Relaxed structures: Cu2ZnGeS4

In Cu2ZnGeS4, one Zn atom in 5 was replaced by Pd or Pb. All runs used one cell of 40 atoms, in which the atoms and the lattice relaxed.

Pd substituting for Zn in Cu2ZnGeS4 (I-4), 1 in 5, spin-polarized, relaxed in r2SCAN:
{"group": "I-4", "cell": {"a": 11.823, "c": 10.631}, "sites": [["Cu", "2a", 0, 0, 0], ["Cu", "2c", 0, 0.5, 0.25], ["Cu", "8g", 0.097, 0.2948, 0.4971], ["Cu", "8g", 0.1024, 0.799, 0.7555], ["Ge", "2d", 0, 0.5, 0.75], ["Ge", "8g", 0.098, 0.7997, 0.2471], ["Pd", "2b", 0, 0, 0.5], ["S", "8g", 0.0467, 0.6498, 0.6288], ["S", "8g", 0.0508, 0.1528, 0.3653], ["S", "8g", 0.052, 0.1479, 0.875], ["S", "8g", 0.0547, 0.649, 0.1247], ["S", "8g", 0.2449, 0.2451, 0.6255], ["Zn", "8g", 0.1003, 0.3018, 0.0004]]}

Pd substituting for Zn in Cu2ZnGeS4 (I-4), 1 in 5, spin-polarized, relaxed in PBEsol (doubtful):
{"group": "I-4", "cell": {"a": 11.743, "c": 10.554}, "sites": [["Cu", "2a", 0, 0, 0], ["Cu", "2c", 0, 0.5, 0.25], ["Cu", "8g", 0.0976, 0.2957, 0.4984], ["Cu", "8g", 0.1025, 0.7997, 0.754], ["Ge", "2d", 0, 0.5, 0.75], ["Ge", "8g", 0.097, 0.7995, 0.2485], ["Pd", "2b", 0, 0, 0.5], ["S", "8g", 0.047, 0.652, 0.6278], ["S", "8g", 0.0497, 0.1473, 0.8745], ["S", "8g", 0.0525, 0.152, 0.3696], ["S", "8g", 0.0547, 0.647, 0.1241], ["S", "8g", 0.2456, 0.2475, 0.6249], ["Zn", "8g", 0.0998, 0.3011, 0.9999]]}

Pd substituting for Zn in Cu2ZnGeS4 (I-4), 1 in 5, spin-polarized, relaxed in r2SCAN+rVV10:
{"group": "I-4", "cell": {"a": 11.772, "c": 10.593}, "sites": [["Cu", "2a", 0, 0, 0], ["Cu", "2c", 0, 0.5, 0.25], ["Cu", "8g", 0.0968, 0.2946, 0.4972], ["Cu", "8g", 0.1024, 0.7987, 0.7559], ["Ge", "2d", 0, 0.5, 0.75], ["Ge", "8g", 0.0979, 0.7998, 0.247], ["Pd", "2b", 0, 0, 0.5], ["S", "8g", 0.0468, 0.6502, 0.6287], ["S", "8g", 0.0512, 0.1526, 0.3652], ["S", "8g", 0.0517, 0.148, 0.8752], ["S", "8g", 0.0548, 0.6486, 0.1245], ["S", "8g", 0.2448, 0.2452, 0.6253], ["Zn", "8g", 0.1003, 0.302, 0.0005]]}

Pb substituting for Zn in Cu2ZnGeS4 (I-4), 1 in 5, relaxed in r2SCAN:
{"group": "I-4", "cell": {"a": 11.937, "c": 10.728}, "sites": [["Cu", "2a", 0, 0, 0], ["Cu", "2c", 0, 0.5, 0.25], ["Cu", "8g", 0.0935, 0.2999, 0.5047], ["Cu", "8g", 0.1001, 0.7949, 0.7631], ["Ge", "2d", 0, 0.5, 0.75], ["Ge", "8g", 0.099, 0.7933, 0.2404], ["Pb", "2b", 0, 0, 0.5], ["S", "8g", 0.0497, 0.6499, 0.6325], ["S", "8g", 0.0523, 0.6459, 0.1187], ["S", "8g", 0.0549, 0.1469, 0.8763], ["S", "8g", 0.0578, 0.1759, 0.3462], ["S", "8g", 0.2415, 0.2416, 0.6236], ["Zn", "8g", 0.1028, 0.301, 0.0003]]}

Pb substituting for Zn in Cu2ZnGeS4 (I-4), 1 in 5, relaxed in PBEsol:
{"group": "I-4", "cell": {"a": 11.84, "c": 10.682}, "sites": [["Cu", "2a", 0, 0, 0], ["Cu", "2c", 0, 0.5, 0.25], ["Cu", "8g", 0.0934, 0.3, 0.5047], ["Cu", "8g", 0.1002, 0.7948, 0.7627], ["Ge", "2d", 0, 0.5, 0.75], ["Ge", "8g", 0.0997, 0.7937, 0.2406], ["Pb", "2b", 0, 0, 0.5], ["S", "8g", 0.05, 0.6519, 0.6316], ["S", "8g", 0.0523, 0.147, 0.877], ["S", "8g", 0.0523, 0.6439, 0.1185], ["S", "8g", 0.0595, 0.1765, 0.347], ["S", "8g", 0.2414, 0.2442, 0.6227], ["Zn", "8g", 0.1026, 0.3008, 0.0006]]}

Pb substituting for Zn in Cu2ZnGeS4 (I-4), 1 in 5, relaxed in r2SCAN+rVV10:
{"group": "I-4", "cell": {"a": 11.881, "c": 10.691}, "sites": [["Cu", "2a", 0, 0, 0], ["Cu", "2c", 0, 0.5, 0.25], ["Cu", "8g", 0.0928, 0.2992, 0.5047], ["Cu", "8g", 0.1, 0.7945, 0.7639], ["Ge", "2d", 0, 0.5, 0.75], ["Ge", "8g", 0.0992, 0.7933, 0.2401], ["Pb", "2b", 0, 0, 0.5], ["S", "8g", 0.05, 0.6503, 0.6326], ["S", "8g", 0.0525, 0.6453, 0.1184], ["S", "8g", 0.0546, 0.147, 0.8767], ["S", "8g", 0.0583, 0.1758, 0.3456], ["S", "8g", 0.2412, 0.2416, 0.6232], ["Zn", "8g", 0.1028, 0.3012, 0.0006]]}
